Relaxed surfaces of Cu2Al (Cmcm)

Miller indices refer to the conventional cell with roughly a = 7.9 Å, b = 4.4 Å, c = 4.2 Å. A slab's termination, or an adsorbate's site, needn't be the most stable one. Unless it was free, the lattice is the bulk crystal's, which may come from another functional.

A (001) slab (4 Al and 8 Cu atoms), relaxed in RPBE:
12
Lattice="4.5507 0 0 2.2753 4.0106 0 0 0 20.6307" pbc="T T F"
Al 3.141 0 6.963
Cu 0.843 1.329 7.049
Cu 3.119 2.682 7.049
Al 1.405 0 9.206
Cu 3.704 1.323 9.238
Cu 5.98 2.688 9.238
Al 3.146 0 11.425
Cu 0.846 1.323 11.392
Cu 3.122 2.688 11.392
Cu 3.707 1.329 13.581
Cu 5.983 2.682 13.581
Al 1.41 0 13.668

A (001) slab with H added as an adsorbate (12 Al, 24 Cu and 1 H atoms), relaxed in RPBE with the first 18 atoms held:
37
Lattice="6.826 4.0106 0 -6.826 4.0106 0 0 0 20.6307" pbc="T T F"
Al -3.685 4.011 5.713
Al 0.866 4.011 5.713
Al 5.416 4.011 5.713
Cu 0.843 1.329 5.799
Cu -1.432 2.682 5.799
Cu 3.119 2.682 5.799
Cu -1.432 5.339 5.799
Cu 3.119 5.339 5.799
Cu 0.843 6.693 5.799
Cu -0.846 1.323 7.988
Cu -3.122 2.688 7.988
Cu 1.429 2.688 7.988
Al -5.421 4.011 7.956
Al -0.87 4.011 7.956
Al 3.68 4.011 7.956
Cu -3.122 5.334 7.988
Cu 1.429 5.334 7.988
Cu -0.846 6.698 7.988
Cu 3.132 2.682 10.115
Al -3.634 4.011 10.143
Cu 3.132 5.339 10.115
Cu 0.863 1.313 10.153
Cu -1.4 2.674 10.166
Al 0.891 4.011 10.157
Al 5.432 4.011 10.152
Cu -1.4 5.348 10.166
Cu 0.863 6.708 10.153
Cu -3.107 2.677 12.319
Cu 1.44 2.692 12.306
Cu -3.107 5.344 12.319
Cu 1.44 5.329 12.306
Cu -0.843 1.333 12.366
Al -5.336 4.011 12.387
Al -0.844 4.011 12.428
Al 3.649 4.011 12.377
Cu -0.843 6.688 12.366
H 6.628 4.011 13.271

A (001) slab with H added as an adsorbate (12 Al, 24 Cu and 1 H atoms), relaxed in RPBE with the first 18 atoms held:
37
Lattice="6.826 4.0106 0 -6.826 4.0106 0 0 0 20.6307" pbc="T T F"
Al -3.685 4.011 5.713
Al 0.866 4.011 5.713
Al 5.416 4.011 5.713
Cu 0.843 1.329 5.799
Cu -1.432 2.682 5.799
Cu 3.119 2.682 5.799
Cu -1.432 5.339 5.799
Cu 3.119 5.339 5.799
Cu 0.843 6.693 5.799
Cu -0.846 1.323 7.988
Cu -3.122 2.688 7.988
Cu 1.429 2.688 7.988
Al -5.421 4.011 7.956
Al -0.87 4.011 7.956
Al 3.68 4.011 7.956
Cu -3.122 5.334 7.988
Cu 1.429 5.334 7.988
Cu -0.846 6.698 7.988
Cu 0.847 1.324 10.116
Cu -1.422 2.683 10.114
Cu 3.136 2.681 10.148
Al 0.879 4.008 10.148
Cu -1.419 5.337 10.136
Cu 3.126 5.351 10.129
Al -3.665 4.021 10.189
Al 5.434 4 10.173
Cu 0.858 6.693 10.157
Cu -0.846 1.335 12.297
Cu -3.125 2.677 12.337
Cu 1.416 2.68 12.29
Cu 1.424 5.325 12.324
Al -5.423 4.013 12.408
Al -0.852 3.972 12.391
Al 3.668 4.044 12.405
Cu -3.115 5.313 12.386
Cu -0.838 6.678 12.39
H -2.321 6.549 13.286

A (001) slab with CH3 added as an adsorbate (12 Al, 1 C, 24 Cu and 3 H atoms), relaxed in RPBE with the first 18 atoms held:
40
Lattice="6.826 4.0106 0 -6.826 4.0106 0 0 0 20.6307" pbc="T T F"
Al -3.685 4.011 5.713
Al 0.866 4.011 5.713
Al 5.416 4.011 5.713
Cu 0.843 1.329 5.799
Cu -1.432 2.682 5.799
Cu 3.119 2.682 5.799
Cu -1.432 5.339 5.799
Cu 3.119 5.339 5.799
Cu 0.843 6.693 5.799
Cu -0.846 1.323 7.988
Cu -3.122 2.688 7.988
Cu 1.429 2.688 7.988
Al -5.421 4.011 7.956
Al -0.87 4.011 7.956
Al 3.68 4.011 7.956
Cu -3.122 5.334 7.988
Cu 1.429 5.334 7.988
Cu -0.846 6.698 7.988
Cu -1.445 2.698 10.106
Cu 3.12 2.688 10.129
Al 0.858 4.013 10.14
Al 5.409 4.011 10.136
Cu -1.444 5.325 10.106
Cu 3.12 5.335 10.129
Cu 0.846 1.312 10.194
Al -3.711 4.011 10.202
Cu 0.845 6.711 10.192
Cu -0.863 1.335 12.244
Cu -0.863 6.689 12.247
Cu -3.115 2.682 12.297
Cu 1.442 2.714 12.281
Cu -3.113 5.344 12.293
Cu 1.441 5.315 12.283
Al -0.865 4.013 12.401
Al 3.702 4.014 12.424
Al -5.358 4.012 12.815
C -5.664 4.046 14.829
H 0.284 0.632 15.112
H 1.031 7.034 15.21
H -4.769 4.487 15.292

A (001) slab (12 Al and 24 Cu atoms), relaxed in RPBE with the first 18 atoms held:
36
Lattice="6.826 4.0106 0 -6.826 4.0106 0 0 0 20.6307" pbc="T T F"
Al -3.685 4.011 5.713
Al 0.866 4.011 5.713
Al 5.416 4.011 5.713
Cu 0.843 1.329 5.799
Cu -1.432 2.682 5.799
Cu 3.119 2.682 5.799
Cu -1.432 5.339 5.799
Cu 3.119 5.339 5.799
Cu 0.843 6.693 5.799
Cu -0.846 1.323 7.988
Cu -3.122 2.688 7.988
Cu 1.429 2.688 7.988
Al -5.421 4.011 7.956
Al -0.87 4.011 7.956
Al 3.68 4.011 7.956
Cu -3.122 5.334 7.988
Cu 1.429 5.334 7.988
Cu -0.846 6.698 7.988
Cu 0.861 1.326 10.14
Cu -1.415 2.684 10.137
Cu 3.136 2.684 10.138
Cu -1.415 5.337 10.137
Cu 3.136 5.337 10.138
Cu 0.861 6.695 10.14
Al -3.666 4.011 10.167
Al 0.886 4.011 10.165
Al 5.436 4.011 10.164
Cu -0.853 1.323 12.326
Cu -3.129 2.687 12.33
Cu 1.422 2.688 12.329
Cu -3.129 5.334 12.33
Cu 1.422 5.333 12.329
Cu -0.853 6.698 12.326
Al -5.416 4.011 12.424
Al -0.867 4.011 12.415
Al 3.684 4.011 12.417
